Relaxed structures: amorphous Si66Y23P11 oxide

A learned potential made each cell by melting and quenching, and DFT then relaxed it at 0 K.

A cell of the glass, with its volume free (O66P4Si22Y8), relaxed in r2SCAN+rVV10:
100
Lattice="11.3073 0 0 0 11.3073 0 0 0 11.3073" pbc="T T T"
O 2.71 2.805 0.076
O 7.598 3.298 0.13
Y 9.697 10.363 0.126
O 4.689 7.736 0.312
O 0.004 0.68 0.437
O 10.605 8.208 0.587
Si 6.419 2.329 0.707
O 5.15 3.305 0.701
O 1.819 5.221 0.662
Si 3.77 2.72 1.304
O 10.379 3.538 1.291
Si 3.183 11.159 1.343
O 8.791 0.586 1.469
O 8.264 8.855 1.537
O 4.062 1.197 1.739
Si 4.439 8.277 1.83
O 3.864 9.784 1.841
Si 0.295 0.355 2
O 1.856 0.093 2.264
O 6.854 2.122 2.281
O 10.779 10.345 2.41
O 6.568 10.82 2.399
Si 7.674 0.713 2.561
O 3.353 3.7 2.554
Si 7.128 9.314 2.566
Y 2.018 5.695 2.697
O 3.575 7.263 2.705
O 5.845 8.332 2.715
O 11.167 1.71 2.821
P 10.707 3.161 2.776
Y 10.115 8.403 2.784
O 0.46 4.058 3.37
O 5.643 4.79 3.41
O 0.298 6.851 3.415
O 9.445 3.345 3.608
Si 4.28 4.129 3.903
O 8.003 9.366 3.994
O 8.052 0.709 4.166
Y 7.354 3.954 4.281
O 4.557 2.727 4.658
O 3.338 5.217 4.671
Si 0.698 7.25 4.99
Y 4.315 7.443 5.023
O 2.172 7.806 5.047
O 10.828 8.438 5.081
Si 8.029 10.647 5.072
O 8.628 5.566 5.266
O 11.29 1.865 5.637
Y 10.588 4.136 5.702
O 6.311 6.857 5.669
O 2.484 1.708 5.896
O 9.396 10.452 5.902
O 0.492 6.007 6.013
O 6.737 10.563 6.034
Si 4.026 2.282 6.148
O 6.792 3.523 6.229
Si 7.788 6.615 6.219
Si 9.904 8.974 6.322
O 8.629 8.013 6.409
O 4.933 1.05 6.627
P 1.113 1.984 6.618
O 4.181 9.236 6.661
O 1.062 3.503 7.007
O 3.954 3.519 7.125
Si 6.262 0.342 7.162
O 9.275 3.392 7.178
O 7.562 1.306 7.317
Si 7.779 2.91 7.315
Y 2.556 5.063 7.315
O 3.54 7.027 7.409
O 10.802 8.979 7.621
O 7.806 6.119 7.808
P 3.514 8.509 7.782
O 1.103 1.153 7.888
O 2.058 9.006 8.065
O 5.95 11.098 8.646
Si 0.585 8.974 8.799
O 7.262 3.306 8.915
O 4.165 8.692 9.184
Si 7.783 6.735 9.283
O 2.691 4.804 9.431
O 0.429 7.538 9.579
O 6.472 7.584 9.602
O 9.124 7.48 9.795
O 0.274 10.199 9.781
Y 1.338 0.847 10.045
O 9.476 3.627 10.027
O 8.224 10.862 10.021
P 7.971 3.906 10.1
Si 6.66 11.082 10.112
O 7.674 5.391 10.264
Si 5.314 8.456 10.31
O 0.616 3.471 10.38
Si 10.528 7.234 10.63
Si 2.08 4.23 10.75
O 5.904 9.843 10.859
O 6.269 1.091 11.021
Si 10.638 4.107 11.09
O 10.524 5.694 11.128
O 2.885 11.175 11.085

A cell of the glass, with its volume free (O68P4Si23Y8), relaxed in r2SCAN+rVV10:
103
Lattice="11.3942 0 0 0 11.3942 0 0 0 11.3942" pbc="T T T"
Y 10.997 1.856 0.144
O 7.171 7.442 0.299
O 1.108 0.132 0.66
O 9.132 5.773 0.742
Si 10.697 5.71 1.106
O 4.967 8.84 1.127
O 7.865 10.944 1.229
O 2.33 9.491 1.303
O 11.043 4.127 1.518
O 4.018 11.386 1.577
P 1.114 10.41 1.721
Si 3.883 9.786 1.812
O 11.3 9.563 1.926
O 10.263 1.784 2.278
O 11.165 6.561 2.417
Y 6.536 7.308 2.441
O 6.901 5.253 2.63
O 8.219 8.757 2.656
Si 8.125 10.369 2.72
Si 10.373 3.296 2.804
O 1.434 11.162 3.07
O 2.151 7.507 3.25
O 2.575 2.682 3.369
O 9.155 4.1 3.385
O 3.774 9.577 3.469
O 9.46 10.857 3.5
O 6.863 10.845 3.62
Y 3.531 0.8 3.653
Si 0.895 6.548 3.668
O 4.811 7.194 3.718
O 1.553 5.092 3.846
Si 7.763 4.829 3.901
Y 10.203 8.622 3.863
Si 3.503 8 3.983
O 0.025 2.995 4.07
Y 11.085 0.56 4.238
Si 1.579 3.554 4.24
O 8.281 6.328 4.496
O 5.26 1.032 4.867
O 0.062 7.145 4.859
O 7.125 3.95 5.05
Si 6.469 0.039 5.068
O 8.71 8.757 5.402
O 11.306 9.979 5.45
O 2.413 0.972 5.599
O 3.093 7.99 5.605
O 7.656 0.953 5.8
Si 8.164 7.316 5.788
O 1.772 3.349 5.871
O 6.086 10.187 6.043
O 6.551 7.491 6.116
P 2.722 2.215 6.424
O 4.086 2.807 6.447
O 10.151 0.438 6.567
Y 6.24 3.091 6.765
Si 6.113 8.826 6.874
Si 10.829 10.321 6.943
Si 8.677 0.958 7.055
O 8.948 6.819 7.092
P 3.294 7.858 7.102
O 3.343 6.376 7.512
O 4.578 8.624 7.461
O 8.741 2.438 7.67
O 2.151 8.545 7.812
O 2.295 1.885 7.881
O 9.774 9.437 7.878
O 6.334 4.798 7.974
O 0.624 10.575 8.012
O 7.058 9.005 8.19
O 8.169 11.36 8.183
O 11.281 2.716 8.25
O 9.55 4.706 8.273
O 6.059 1.542 8.43
Si 9.625 6.28 8.421
O 1.918 4.356 8.637
O 11.19 6.676 8.645
Si 8.39 9.84 8.606
Si 9.788 3.207 8.721
Si 1.378 2.847 8.847
Si 2.995 5.511 8.948
Si 1.544 9.632 8.956
Si 5.85 5.453 9.341
O 5.58 7.046 9.399
O 4.302 4.87 9.599
O 8.821 6.826 9.729
O 2.702 10.417 9.663
P 5.907 1.047 9.845
O 2.238 6.617 9.838
Si 0.676 7.065 9.95
O 0.698 8.691 9.987
O 5.372 10.982 9.971
O 8.121 9.849 10.23
O 1.536 2.238 10.332
O 9.703 3.012 10.286
O 6.958 5.1 10.53
Y 5.931 8.8 10.471
O 7.309 1.026 10.57
O 4.915 1.906 10.624
O 9.856 0.234 10.91
Y 3.155 0.655 10.917
Si 8.011 6.234 11.031
Si 8.348 11.268 11.122
O 0.137 6.269 11.247

A cell of the glass, with its volume free (O68P4Si23Y8), relaxed in r2SCAN+rVV10:
103
Lattice="11.2594 0 0 0 11.2594 0 0 0 11.2594" pbc="T T T"
O 5.263 8.649 0.047
O 1.531 5.079 0.088
O 4.266 5.261 0.134
O 8.705 7.557 0.161
Y 5.153 0.176 0.266
O 6.897 5.433 0.305
O 7.24 0.568 0.515
O 10.004 0.466 0.626
Si 8.353 6.05 0.679
O 0.026 7.159 0.757
Si 8.568 1.295 0.9
P 10.528 10.367 1.102
O 3.407 10.446 1.172
Si 0.935 5.922 1.364
P 5.502 8.485 1.558
O 0.686 10.537 1.63
O 6.469 7.406 1.969
O 6.055 9.829 2.003
O 4.126 8.026 2.14
O 9.663 9.748 2.157
Si 2.227 10.734 2.161
O 3.427 3.493 2.305
O 11.169 5.024 2.265
O 8.771 6.22 2.279
O 2.164 6.347 2.257
O 4.887 1.221 2.392
O 8.579 1.431 2.54
O 2.283 0.997 2.734
Y 4.042 5.441 2.788
Si 3.564 2.031 2.896
O 8.947 3.841 3.021
Si 9.797 5.18 3.056
Y 8.11 8.622 3.112
O 2.306 9.604 3.456
Si 3.585 8.567 3.633
Si 8.811 2.441 3.768
Y 5.722 11.113 4.057
O 4.847 9.199 4.321
O 3.256 7.174 4.432
O 7.664 10.186 4.417
O 3.705 2.269 4.547
O 5.48 5.267 4.473
O 9.988 5.642 4.595
O 10.137 2.15 4.668
O 7.533 2.515 4.789
O 9.505 8.21 4.841
O 7.6 6.638 5.333
Si 9.22 6.757 5.48
O 3.671 11.222 5.487
O 1.64 1.279 5.696
P 3.148 1.437 5.749
Si 6.169 5.908 5.764
O 10.758 11.017 5.765
O 6.073 0.748 6.02
Si 10.279 1.272 6.029
Y 1.553 10.218 5.974
Si 3.546 7.105 6.075
Si 7.28 1.743 6.212
Y 8.867 9.883 6.229
O 8.682 0.926 6.428
O 5.138 7.031 6.375
O 2.901 5.669 6.533
O 2.803 8.386 6.681
O 3.755 1.926 7.032
O 9.746 6.731 7.018
O 6.641 5.027 7.066
O 6.786 9.771 7.248
O 10.756 2.004 7.36
O 0.175 8.823 7.376
O 6.974 2.555 7.562
O 1.186 3.877 7.589
Y 4.768 11.181 7.716
Si 2.029 5.214 7.813
Si 10.935 7.399 7.91
O 2.468 10.834 7.885
O 1.007 6.467 8.084
Si 6.941 3.998 8.264
Si 0.429 2.732 8.452
O 8.824 10.166 8.559
P 7.337 9.998 8.677
O 4.443 9.06 8.877
O 8.362 4.195 9.023
Y 2.201 8.735 8.975
O 2.959 5.019 9.122
O 1.417 1.716 9.195
O 6.453 11.083 9.306
Si 2.292 0.363 9.359
O 5.852 4.07 9.49
O 10.446 7.492 9.451
O 7.043 8.672 9.473
O 10.759 3.408 9.599
O 5.551 6.624 9.59
Si 5.488 8.217 9.715
O 3.849 0.686 9.765
O 1.633 10.431 10.188
Si 9.342 3.774 10.257
Si 5.655 5.304 10.514
O 2.755 7.284 10.453
Si 2.827 5.707 10.593
Si 10.26 7.854 10.99
O 10.517 9.464 11.113
O 9.447 5.091 11.217
O 8.794 2.627 11.257

A cell of the glass, with its volume free (O68P4Si23Y8), relaxed in r2SCAN+rVV10:
103
Lattice="11.2689 0 0 0 11.2689 0 0 0 11.2689" pbc="T T T"
Si 6.82 1.825 0.01
O 4.323 5.092 0.294
O 1.15 1.242 0.465
O 7.975 2.873 0.579
O 1.394 4.277 0.607
O 8.899 6.115 0.615
O 4.152 0.378 0.829
Si 9.43 2.289 1.006
O 10.968 10.306 1.036
O 6.821 0.627 1.113
Y 9.379 8.628 1.129
O 10.291 3.598 1.294
Y 2.735 1.618 1.777
P 4.12 5.038 1.841
Si 0.473 4.013 1.919
O 3.806 3.565 2.169
Y 7.642 5.298 2.221
O 3.166 6.097 2.26
O 7.394 7.656 2.364
O 8.691 10.366 2.426
Si 7.23 11.051 2.434
O 9.32 1.677 2.57
O 5.474 5.229 2.586
O 0.153 5.435 2.625
O 6.178 9.825 2.78
O 1.081 2.926 2.908
O 1.769 11.257 3.015
Y 10.813 11.207 3.178
O 7.318 3.384 3.294
P 6.632 8.462 3.404
O 1.824 8.235 3.627
O 7.14 0.814 3.711
Si 8.14 2.099 3.726
O 9.03 5.909 3.704
O 10.376 8.715 3.743
Si 10.536 5.557 3.983
O 5.466 7.788 4.031
O 3.235 1.775 4.281
Y 4.892 3.456 4.304
Y 3.438 6.948 4.433
Si 0.523 8.083 4.444
Si 2.309 0.423 4.484
O 7.666 8.838 4.548
O 10.726 4.151 4.788
O 3.264 4.767 4.762
O 0.142 6.577 4.891
Si 9.201 9.15 4.925
O 8.996 2.197 5.09
O 0.901 0.866 5.203
Y 1.629 3.257 5.24
O 9.694 10.647 5.213
O 3.107 10.56 5.253
O 6.218 3.931 5.84
Si 9.832 3.341 5.928
O 0.515 8.847 5.932
O 9.475 8.098 6.211
O 3.09 8.159 6.292
O 8.796 4.4 6.542
Si 3.212 9.711 6.628
O 11.032 2.687 6.748
Si 7.221 4.275 7.008
Y 10.82 0.421 7.053
O 2.773 3.217 7.053
P 10.774 8.38 7.051
O 4.659 10.058 7.246
O 6.413 0.786 7.48
O 6.803 5.689 7.713
O 0.047 7.081 7.711
O 2.103 10.521 7.672
O 2.407 5.786 7.824
O 9.04 1.123 7.867
O 10.555 9.534 7.947
O 7.264 3.147 8.176
Si 5.609 10.876 8.235
Si 7.588 1.562 8.318
Si 2.763 4.201 8.278
Si 1.51 6.905 8.602
O 6.714 9.851 8.831
O 1.812 8.426 8.929
O 4.163 4.161 9.148
Si 7.041 6.107 9.239
Si 1.748 10.019 9.206
O 1.536 3.788 9.313
O 8.678 6.203 9.392
O 4.752 0.235 9.471
O 6.332 7.451 9.693
O 0.433 10.909 9.709
O 7.341 1.231 9.899
O 1.44 6.27 10.092
O 6.517 4.943 10.245
Si 6.588 8.984 10.195
O 10.559 4.98 10.315
Si 5.105 4.178 10.445
Si 0.938 4.783 10.421
O 2.767 10.191 10.417
P 9.675 6.244 10.574
O 10.426 7.537 10.647
Si 4.245 10.718 10.825
O 5.253 9.445 11.002
O 5.48 2.738 11.106
O 7.9 9.095 11.081
Si 0.053 0.218 11.229
O 9.939 1.175 11.239

A cell of the glass, with its volume free (O64P3Si23Y7), relaxed in r2SCAN+rVV10:
97
Lattice="11.132 0 0 0 11.132 0 0 0 11.132" pbc="T T T"
Y 0.618 5.693 0.038
O 4.509 0.996 0.203
O 6.883 10.82 0.188
Si 8.438 10.478 0.315
Y 7.671 6.768 0.706
O 0.053 7.703 0.797
O 0.531 1.266 0.927
O 8.788 8.984 0.913
O 9.568 5.501 0.952
O 4.774 9.645 0.987
Si 8.812 4.09 1.073
O 2.509 5.336 1.143
O 9.124 0.428 1.265
O 3.178 2.895 1.545
Si 4.257 1.664 1.676
O 9.712 2.947 1.7
O 5.943 7.624 1.738
Si 10.161 8.448 1.72
Si 10.289 1.43 1.774
O 7.415 4.364 1.914
O 4.82 4.728 1.853
P 3.301 4.412 2.005
O 5.665 2.293 2.183
Si 5.485 9.033 2.361
Si 6.012 3.846 2.627
O 10.734 9.718 2.579
O 3.638 0.53 2.659
O 9.333 7.479 2.795
O 6.693 9.917 2.968
O 10.596 1.292 3.34
O 4.258 9.151 3.433
O 2.914 4.482 3.467
Si 3.364 10.467 3.722
O 1.847 9.967 3.846
Si 0.294 9.68 4.056
O 5.838 4.072 4.173
O 8.296 0.397 4.295
Si 9.429 7.825 4.398
Si 7.345 10.208 4.464
Si 9.799 0.836 4.66
O 11.006 8.232 4.65
O 8.407 9.008 4.738
O 10.745 10.705 5.152
O 3.698 11.121 5.193
Y 4.056 4.5 5.307
O 9.062 6.602 5.307
O 6.248 10.343 5.585
O 1.531 1.292 5.661
O 9.76 1.967 5.797
O 3.852 2.389 5.83
O 4.885 6.333 5.925
P 2.99 1.174 5.98
O 8.635 4.319 6.039
Si 9.402 5.647 6.548
Si 8.746 2.864 6.682
O 10.988 5.402 6.671
O 7.265 2.23 6.886
Si 5.138 7.169 7.219
O 2.091 6.765 7.258
O 3.054 0.623 7.424
O 2.159 4.178 7.444
O 6.604 7.876 7.357
Y 5.218 10.591 7.449
Y 0.729 0.041 7.481
O 4.076 8.435 7.463
O 9.679 0.061 7.738
Si 1.166 5.466 7.67
O 1.549 9.305 7.811
O 8.696 6.272 7.895
O 8.982 8.834 8.043
Si 2.513 8.077 8.129
O 9.4 3.152 8.155
Si 6.475 2.416 8.318
Si 7.897 7.616 8.333
O 7.255 10.607 8.257
O 5.102 1.629 8.372
P 8.699 10.319 8.458
O 6.342 4.039 8.56
O 4.967 6.292 8.609
Y 2.931 2.703 8.891
O 0.572 5.748 9.126
O 1.298 1.112 9.377
O 7.516 1.846 9.446
Si 5.387 4.949 9.531
Si 8.881 2.687 9.612
O 2.83 7.766 9.691
O 4.952 9.961 9.652
O 4.112 4.097 9.922
O 7.405 7.727 9.865
O 9.099 10.412 9.966
O 10.07 1.855 10.253
O 1.18 3.401 10.516
Y 4.774 7.785 10.494
Si 0.54 1.938 10.551
O 8.436 3.84 10.649
O 6.001 5.757 10.788
Si 5.302 10.741 11.002

A cell of the glass, with its volume free (O66P4Si22Y8), relaxed in r2SCAN+rVV10:
100
Lattice="11.3152 0 0 0 11.3152 0 0 0 11.3152" pbc="T T T"
O 6.339 2.666 0.058
O 9.801 6.021 0.088
Si 2.773 9.456 0.379
O 10.247 10.125 0.463
Si 2.841 4.022 0.612
O 6.709 5.238 0.568
O 1.285 8.826 0.608
O 2.712 11.067 0.607
Si 5.685 4.032 0.701
O 2.998 2.422 1.184
O 0.681 1.327 1.305
O 10.764 3.543 1.36
O 3.813 8.682 1.37
Y 6.122 9.23 1.431
Si 2.276 0.977 1.545
Y 8.612 4.761 1.466
Si 11.296 9.392 1.454
O 10.53 8.002 1.945
O 2.803 4.832 2.047
P 11.26 2.4 2.21
O 5.367 3.727 2.27
O 7.485 7.666 2.321
O 5.658 11.011 2.391
Y 3.272 6.908 2.611
O 9.991 1.596 2.666
O 0.508 10.167 2.731
O 9.922 5.751 2.893
O 7.814 3.086 2.993
O 2.713 0.766 3.097
P 10.542 7.054 3.148
O 0.896 2.791 3.314
O 7.028 5.394 3.316
O 5.274 7.25 3.285
Y 3.322 2.974 3.446
P 6.76 6.897 3.41
O 0.731 6.841 3.528
Si 8.661 1.822 3.605
O 7.689 0.558 3.697
Si 6.029 0.483 3.758
Si 6.294 3.69 3.757
O 5.511 2.074 3.952
O 9.872 7.787 4.328
O 4.836 4.534 4.405
O 2.492 8.321 4.398
Y 1.796 10.429 4.423
O 2.699 5.814 4.676
O 7.268 7.416 4.797
Si 1.627 7.055 4.946
O 9.312 2.063 5.043
O 5.482 11.001 5.028
O 7.026 3.733 5.285
O 9.012 5.594 5.509
Si 8.777 7.201 5.462
Si 3.854 5.034 5.566
O 3.186 3.623 6.071
O 0.393 9.913 6.188
Si 7.999 4.554 6.255
O 0.84 6.926 6.276
O 2.668 11.067 6.445
Si 9.601 2.151 6.602
O 4.326 6.038 6.705
O 11.192 2.043 6.772
O 9.077 7.994 6.782
Y 4.938 11.102 7.05
O 8.914 3.516 7.132
O 7.154 5.532 7.226
Si 1.422 10.488 7.296
O 8.931 0.872 7.401
O 4.531 1.854 7.607
Si 3.431 2.983 7.632
Y 10.99 7.986 7.689
O 4.33 9.158 7.808
O 6.925 10.91 8.135
Si 0.578 1.794 8.239
O 2.01 2.501 8.181
O 1.699 9.126 8.228
Si 4.109 5.876 8.331
O 0.813 0.187 8.389
O 3.731 4.329 8.509
P 8.114 0.345 8.602
Si 3.195 8.597 8.73
Si 6.907 5.569 8.826
O 3.011 6.97 8.806
O 10.594 6.164 8.971
O 5.468 6.244 9.099
O 6.906 4.002 9.202
O 10.939 2.368 9.35
O 9.113 10.81 9.433
O 7.714 1.522 9.483
O 7.976 6.506 9.55
O 9.733 8.385 9.93
Si 9.493 6.748 10.019
O 3.347 9.195 10.23
Si 7.492 2.937 10.26
Y 10.943 4.194 10.404
Si 9.1 9.717 10.687
O 8.831 3.465 10.93
O 1.66 4.289 10.945
O 4.28 4.352 11.276
O 7.652 9.567 11.305
